Relaxed structures: amorphous In71Sn29 oxide

A learned potential made each cell by melting and quenching, and DFT then relaxed it at 0 K.

A cell of the glass, with its volume free (In26O61Sn11), relaxed in r2SCAN+rVV10:
98
Lattice="10.818 0 0 0 10.818 0 0 0 10.818" pbc="T T T"
O 3.769 1.475 0.072
In 10.698 6.56 0.083
O 6.275 2.456 0.406
O 9.045 2.827 0.676
O 9.462 0.128 0.86
O 1.029 2.17 1.024
In 6.224 6.505 0.951
O 9.758 8.299 0.983
O 7.455 4.878 1.112
In 3.3 8.075 1.089
O 3.438 3.826 1.351
In 7.681 1.053 1.482
O 2.192 9.818 1.541
In 0.178 9.943 1.727
Sn 4.741 2.28 1.787
O 7.207 8.232 1.903
O 9.921 5.936 2.069
O 2.297 6.582 2.227
Sn 8.932 4.091 2.324
O 5.729 0.655 2.528
Sn 8.928 7.569 2.801
O 4.33 8.969 2.78
O 3.162 1.515 2.866
O 5.398 6.303 2.889
Sn 1.325 2.367 3.005
O 7.903 2.451 3.03
In 3.662 5.162 2.988
Sn 6.187 9.537 3.127
O 5.198 3.559 3.292
O 7.998 10.515 3.341
O 0.676 0.467 3.527
O 10.489 3.373 3.47
O 10.514 8.619 3.504
In 2.965 10.401 3.586
In 1.328 7.192 3.889
O 2.423 3.733 4.109
O 8.362 4.962 4.058
O 7.761 7.556 4.462
Sn 7.704 1.323 4.619
In 6.526 5.748 4.556
O 2 8.983 4.845
In 4.392 2.726 4.988
O 3.073 6.313 5.042
O 5.902 9.541 5.105
O 0.33 5.911 5.178
In 10.809 10.099 5.187
O 3.3 0.802 5.449
In 9.751 4.152 5.429
O 5.999 1.543 5.579
O 8.618 0.066 5.948
O 5.564 4.594 5.894
In 2.057 4.702 5.996
O 8.47 2.589 6.051
In 7.666 8.941 6.142
In 3.128 7.876 6.415
O 9.781 8.67 6.42
In 4.921 0.011 6.585
O 0.557 3.282 6.554
O 3.449 3.288 6.8
O 0.623 0.254 6.895
In 10.764 6.926 7.016
In 2.082 1.666 7.19
O 9.362 5.368 7.207
O 6.804 7.572 7.45
O 4.395 9.038 7.44
O 1.465 8.231 7.585
Sn 8.126 1.313 7.66
In 5.165 4.233 7.892
O 1.427 5.546 7.894
O 6.618 10.721 7.888
O 4.098 6.509 8.057
In 0.026 9.602 8.284
O 3.721 0.747 8.359
In 10.734 4.104 8.54
O 6.574 2.517 8.569
In 8.133 6.444 8.623
O 9.177 0.001 8.9
O 9.154 2.658 8.9
Sn 5.289 7.984 8.9
O 1.199 2.356 9.13
O 9.731 7.859 9.124
O 6.603 5.088 9.201
O 3.652 4.144 9.4
Sn 2.727 5.965 9.484
In 5.567 0.922 9.623
O 9.344 5.181 9.903
O 6.954 7.707 10.085
O 0.789 10.453 10.058
In 2.791 10.562 10.091
Sn 7.685 3.692 10.185
In 10.375 1.43 10.291
O 4.366 9.259 10.255
O 1.219 4.813 10.436
O 1.76 7.48 10.403
In 8.416 9.32 10.389
Sn 2.4 3.104 10.619
O 4.407 6.662 10.738
O 6.881 10.636 10.808
